Relaxed structures: Im-3m Ta(110) on P212121 BeO2H2(001)

8 cells of Ta(110) on 3 of BeO2H2(001), with [1-10] along [010]; the film is strained by +0.9% and −2.0% in the plane and +0.5% along its normal. The learned potential PET-MAD placed the film on the substrate, for up to three pairs of terminations. DFT then relaxed up to 6 Å on each side of the interface, with the rest of the substrate held and the rest of the film rigid, and the same atoms of each slab alone.

The interface (Be30H60O60Ta40), relaxed in r2SCAN+rVV10:
190
Lattice="0 4.5644 0 -13.2957 0 0 0 0 43.2" pbc="T T F"
H -9.642 2.675 7.531
H -5.21 2.675 7.531
H -0.778 2.675 7.531
O -9.426 1.785 7.819
O -4.994 1.785 7.819
O -0.562 1.785 7.819
Be -10.527 1.133 8.617
Be -6.095 1.133 8.617
Be -1.663 1.133 8.617
H -12.565 1.938 8.655
H -8.133 1.938 8.655
H -3.701 1.938 8.655
O -10.325 4.243 9.089
O -5.893 4.243 9.089
O -1.461 4.243 9.089
O -11.729 1.91 9.226
O -7.297 1.91 9.226
O -2.865 1.91 9.226
H -9.39 4.068 9.298
H -4.958 4.068 9.298
H -0.526 4.068 9.298
Be -11.227 3.239 10.003
Be -6.795 3.239 10.003
Be -2.363 3.239 10.003
H -12.311 0.481 10.393
H -7.879 0.481 10.393
H -3.447 0.481 10.393
O -12.472 4.101 10.557
O -8.04 4.101 10.557
O -3.608 4.101 10.557
O -10.262 2.744 11.228
O -5.831 2.744 11.228
O -1.399 2.744 11.228
H -10.063 1.801 11.376
H -5.631 1.801 11.376
H -1.199 1.801 11.376
Be -9.024 3.645 11.775
Be -4.592 3.645 11.775
Be -0.16 3.645 11.775
H -11.664 2.614 12.382
H -7.232 2.614 12.382
H -2.8 2.614 12.382
O -9.603 0.413 12.489
O -5.171 0.413 12.489
O -0.74 0.413 12.489
O -12.556 2.695 12.78
O -8.124 2.695 12.78
O -3.692 2.695 12.78
H -10.496 0.332 12.888
H -6.064 0.332 12.888
H -1.632 0.332 12.888
Be -13.137 1.366 13.493
Be -8.706 1.366 13.493
Be -4.274 1.366 13.493
H -12.104 4.073 13.885
H -7.672 4.073 13.885
H -3.24 4.073 13.885
O -11.9 0.455 14.037
O -7.468 0.455 14.037
O -3.037 0.455 14.037
O -9.684 1.827 14.712
O -5.252 1.827 14.712
O -0.821 1.827 14.712
H -9.888 2.773 14.863
H -5.456 2.773 14.863
H -1.024 2.773 14.863
Be -10.921 0.917 15.256
Be -6.489 0.917 15.256
Be -2.058 0.917 15.256
H -12.712 1.95 15.861
H -8.28 1.95 15.861
H -3.848 1.95 15.861
O -10.34 4.152 15.968
O -5.908 4.152 15.968
O -1.476 4.152 15.968
O -11.819 1.87 16.259
O -7.387 1.87 16.259
O -2.955 1.87 16.259
H -9.448 4.232 16.367
H -5.016 4.232 16.367
H -0.584 4.232 16.367
Be -11.238 3.199 16.972
Be -6.806 3.199 16.972
Be -2.374 3.199 16.972
H -12.271 0.491 17.364
H -7.84 0.491 17.364
H -3.408 0.491 17.364
O -12.475 4.11 17.515
O -8.043 4.11 17.515
O -3.611 4.11 17.515
O -10.259 2.737 18.191
O -5.827 2.737 18.191
O -1.395 2.737 18.191
H -10.055 1.791 18.342
H -5.624 1.791 18.342
H -1.192 1.791 18.342
Be -9.022 3.648 18.735
Be -4.59 3.648 18.735
Be -0.158 3.648 18.735
H -11.664 2.614 19.34
H -7.232 2.614 19.34
H -2.8 2.614 19.34
O -9.603 0.413 19.447
O -5.171 0.413 19.447
O -0.74 0.413 19.447
O -12.556 2.695 19.738
O -8.124 2.695 19.738
O -3.692 2.695 19.738
H -10.496 0.332 19.845
H -6.064 0.332 19.845
H -1.632 0.332 19.845
Be -8.701 1.369 20.45
Be -13.155 1.366 20.452
Be -4.272 1.37 20.453
H -12.104 4.092 20.825
O -11.906 0.475 20.944
H -7.651 4.106 20.939
H -3.265 4.065 20.861
O -3.064 0.439 21.035
O -7.449 0.489 21.038
O -9.677 1.834 21.647
O -5.257 1.889 21.642
O -0.855 1.76 21.72
H -9.904 2.777 21.794
H -5.397 2.836 21.808
H -1.08 2.694 21.886
Be -10.918 0.93 22.147
Be -6.483 1.033 22.237
Be -2.136 0.875 22.308
H -12.732 1.968 22.739
H -8.257 2.149 22.773
O -10.39 4.127 22.814
H -3.959 1.882 22.856
O -5.887 4.296 23.046
O -11.822 1.927 23.109
O -1.648 4.107 23.121
O -3.053 1.867 23.219
O -7.358 2.091 23.161
H -9.524 4.265 23.29
H -5.083 4.502 23.544
H -0.781 4.219 23.581
Be -11.334 3.285 23.807
H -12.26 0.619 23.996
H -7.994 0.754 23.975
Be -2.606 3.15 23.998
Be -6.955 3.448 23.985
O -8.263 4.384 24.139
O -12.506 4.264 24.285
O -3.599 3.719 25.089
H -5.369 1.302 25.4
Ta -8.675 4.17 26.212
Ta -11.955 4.201 26.336
Ta -3.635 1.945 26.445
Ta -5.301 4.166 26.419
Ta -6.937 1.935 26.473
Ta -10.31 1.959 26.543
Ta -2.031 4.207 26.526
Ta -0.42 1.983 26.594
Ta -10.302 4.186 28.723
Ta -7.011 4.189 28.708
Ta -11.976 1.919 28.764
Ta -8.646 1.91 28.761
Ta -5.336 1.918 28.75
Ta -2.016 1.924 28.808
Ta -3.682 4.194 28.754
Ta -0.323 4.211 28.762
Ta -10.322 1.917 31.08
Ta -6.998 1.917 31.08
Ta -3.674 1.917 31.08
Ta -0.35 1.917 31.08
Ta -11.984 4.199 31.08
Ta -8.66 4.199 31.08
Ta -5.336 4.199 31.08
Ta -2.012 4.199 31.08
Ta -11.985 1.919 33.452
Ta -8.661 1.919 33.452
Ta -5.337 1.919 33.452
Ta -2.013 1.919 33.452
Ta -10.323 4.201 33.452
Ta -6.999 4.201 33.452
Ta -3.675 4.201 33.452
Ta -0.351 4.201 33.452
Ta -10.326 1.917 35.666
Ta -7.002 1.917 35.666
Ta -3.678 1.917 35.666
Ta -0.354 1.917 35.666
Ta -11.988 4.2 35.666
Ta -8.664 4.2 35.666
Ta -5.34 4.2 35.666
Ta -2.017 4.2 35.666

The strained slab of Im-3m Ta(110) alone (Ta40), relaxed in r2SCAN+rVV10:
40
Lattice="0 4.5644 0 -13.2957 0 0 0 0 22.4" pbc="T T F"
Ta -10.357 1.938 6.631
Ta -7.034 1.938 6.631
Ta -3.71 1.938 6.631
Ta -0.385 1.937 6.631
Ta -12.019 4.22 6.631
Ta -8.695 4.22 6.631
Ta -5.371 4.22 6.631
Ta -2.048 4.22 6.631
Ta -12.02 1.937 8.873
Ta -8.696 1.937 8.873
Ta -5.372 1.937 8.873
Ta -2.048 1.937 8.872
Ta -10.358 4.22 8.872
Ta -7.034 4.22 8.872
Ta -3.71 4.22 8.873
Ta -0.386 4.22 8.872
Ta -10.358 1.937 11.201
Ta -7.034 1.937 11.201
Ta -3.71 1.937 11.201
Ta -0.386 1.937 11.201
Ta -12.019 4.219 11.201
Ta -8.696 4.219 11.201
Ta -5.372 4.219 11.201
Ta -2.048 4.219 11.201
Ta -12.02 1.939 13.573
Ta -8.696 1.939 13.573
Ta -5.373 1.939 13.573
Ta -2.049 1.939 13.573
Ta -10.358 4.221 13.573
Ta -7.035 4.221 13.573
Ta -3.711 4.221 13.573
Ta -0.387 4.221 13.573
Ta -10.362 1.937 15.787
Ta -7.038 1.937 15.787
Ta -3.714 1.937 15.787
Ta -0.39 1.937 15.787
Ta -12.024 4.219 15.787
Ta -8.7 4.219 15.787
Ta -5.376 4.219 15.787
Ta -2.052 4.219 15.787

The interface (Be30H60O60Ta40), relaxed in r2SCAN+rVV10:
190
Lattice="0 4.5644 0 -13.2957 0 0 0 0 43.2" pbc="T T F"
H -12.62 1.941 7.227
H -8.188 1.941 7.227
H -3.756 1.941 7.227
O -11.839 1.761 7.753
O -7.407 1.761 7.753
O -2.976 1.761 7.753
H -12.191 0.419 8.541
H -7.759 0.419 8.541
H -3.327 0.419 8.541
Be -11.405 2.905 8.63
Be -6.973 2.905 8.63
Be -2.541 2.905 8.63
O -12.308 4.099 8.989
O -7.876 4.099 8.989
O -3.444 4.099 8.989
O -10.155 2.715 9.539
O -5.723 2.715 9.539
O -1.291 2.715 9.539
H -9.883 1.787 9.664
H -5.451 1.787 9.664
H -1.019 1.787 9.664
Be -8.952 3.678 10.1
Be -4.52 3.678 10.1
Be -0.088 3.678 10.1
O -9.563 0.407 10.839
O -5.131 0.407 10.839
O -0.699 0.407 10.839
H -11.628 2.579 10.876
H -7.196 2.579 10.876
H -2.765 2.579 10.876
H -10.474 0.318 11.167
H -6.043 0.318 11.167
H -1.611 0.318 11.167
O -12.547 2.691 11.165
O -8.115 2.691 11.165
O -3.683 2.691 11.165
Be -13.139 1.354 11.87
Be -8.707 1.354 11.87
Be -4.276 1.354 11.87
H -12.104 4.073 12.261
H -7.672 4.073 12.261
H -3.24 4.073 12.261
O -11.9 0.455 12.412
O -7.468 0.455 12.412
O -3.037 0.455 12.412
O -9.684 1.827 13.088
O -5.252 1.827 13.088
O -0.821 1.827 13.088
H -9.888 2.773 13.239
H -5.456 2.773 13.239
H -1.024 2.773 13.239
Be -10.921 0.917 13.631
Be -6.489 0.917 13.631
Be -2.058 0.917 13.631
H -12.712 1.95 14.236
H -8.28 1.95 14.236
H -3.848 1.95 14.236
O -10.34 4.152 14.344
O -5.908 4.152 14.344
O -1.476 4.152 14.344
O -11.819 1.87 14.635
O -7.387 1.87 14.635
O -2.955 1.87 14.635
H -9.448 4.232 14.742
H -5.016 4.232 14.742
H -0.584 4.232 14.742
Be -11.238 3.199 15.347
Be -6.806 3.199 15.347
Be -2.374 3.199 15.347
H -12.271 0.491 15.74
H -7.84 0.491 15.74
H -3.408 0.491 15.74
O -12.475 4.11 15.891
O -8.043 4.11 15.891
O -3.611 4.11 15.891
O -10.259 2.737 16.566
O -5.827 2.737 16.566
O -1.395 2.737 16.566
H -10.055 1.791 16.718
H -5.624 1.791 16.718
H -1.192 1.791 16.718
Be -9.022 3.648 17.11
Be -4.59 3.648 17.11
Be -0.158 3.648 17.11
H -11.664 2.614 17.715
H -7.232 2.614 17.715
H -2.8 2.614 17.715
O -9.603 0.413 17.823
O -5.171 0.413 17.823
O -0.74 0.413 17.823
O -12.556 2.695 18.114
O -8.124 2.695 18.114
O -3.692 2.695 18.114
H -10.496 0.332 18.221
H -6.064 0.332 18.221
H -1.632 0.332 18.221
Be -13.137 1.366 18.826
Be -8.706 1.366 18.826
Be -4.274 1.366 18.826
H -12.104 4.073 19.218
H -7.672 4.073 19.218
H -3.24 4.073 19.218
O -11.9 0.455 19.37
O -7.468 0.455 19.37
O -3.037 0.455 19.37
O -9.684 1.827 20.045
O -5.252 1.827 20.045
O -0.821 1.827 20.045
H -9.884 2.771 20.187
H -5.427 2.774 20.196
H -1.019 2.769 20.188
Be -10.911 0.904 20.573
Be -6.479 0.922 20.573
Be -2.086 0.957 20.62
H -12.683 1.931 21.247
H -8.258 1.971 21.265
O -10.311 4.126 21.251
O -5.871 4.156 21.272
H -3.848 2.009 21.359
O -1.495 4.213 21.381
O -11.791 1.806 21.623
O -7.354 1.849 21.61
O -2.92 1.948 21.646
H -9.414 4.238 21.598
H -4.989 4.299 21.651
H -0.587 4.31 21.694
Be -11.087 3.09 22.307
Be -6.673 3.137 22.305
Be -2.333 3.241 22.445
H -7.807 0.465 22.632
H -12.132 0.401 22.726
H -3.313 0.569 22.951
O -12.238 4.029 23.003
O -7.876 4.1 22.953
O -3.521 4.195 23.112
O -9.922 2.584 23.27
O -5.535 2.66 23.337
O -1.218 2.753 23.533
H -9.984 1.708 23.711
H -1.081 1.805 23.741
H -5.698 1.816 23.811
H -6.709 0.076 24
Be -9.032 3.661 24.001
Be -0.068 3.686 24.073
Be -4.74 3.816 24.096
H -10.921 0.023 24.28
O -9.997 0.3 24.43
O -5.886 0.35 24.469
O -0.731 0.449 24.665
H -1.679 0.235 24.839
Ta -6.419 0.147 26.501
Ta -9.715 0.224 26.525
Ta -13.109 0.28 26.668
Ta -1.527 2.523 26.705
Ta -4.772 2.433 26.835
Ta -8.107 2.502 26.808
Ta -11.486 2.6 26.768
Ta -3.249 0.147 26.891
Ta -11.425 0.232 28.991
Ta -8.132 0.199 28.984
Ta -1.464 0.218 29.008
Ta -13.115 2.52 29.004
Ta -9.798 2.502 29.016
Ta -6.47 2.476 29.044
Ta -4.837 0.188 29.051
Ta -3.117 2.481 29.055
Ta -13.114 0.207 31.346
Ta -9.79 0.207 31.346
Ta -6.466 0.207 31.346
Ta -3.142 0.207 31.346
Ta -11.452 2.489 31.346
Ta -8.128 2.489 31.346
Ta -4.804 2.489 31.346
Ta -1.48 2.489 31.346
Ta -11.453 0.208 33.718
Ta -8.129 0.208 33.718
Ta -4.805 0.208 33.718
Ta -1.481 0.208 33.718
Ta -13.115 2.491 33.718
Ta -9.791 2.491 33.718
Ta -6.467 2.491 33.718
Ta -3.143 2.491 33.718
Ta -13.118 0.207 35.932
Ta -9.795 0.207 35.932
Ta -6.471 0.207 35.932
Ta -3.147 0.207 35.932
Ta -11.457 2.489 35.932
Ta -8.133 2.489 35.932
Ta -4.809 2.489 35.932
Ta -1.485 2.489 35.932
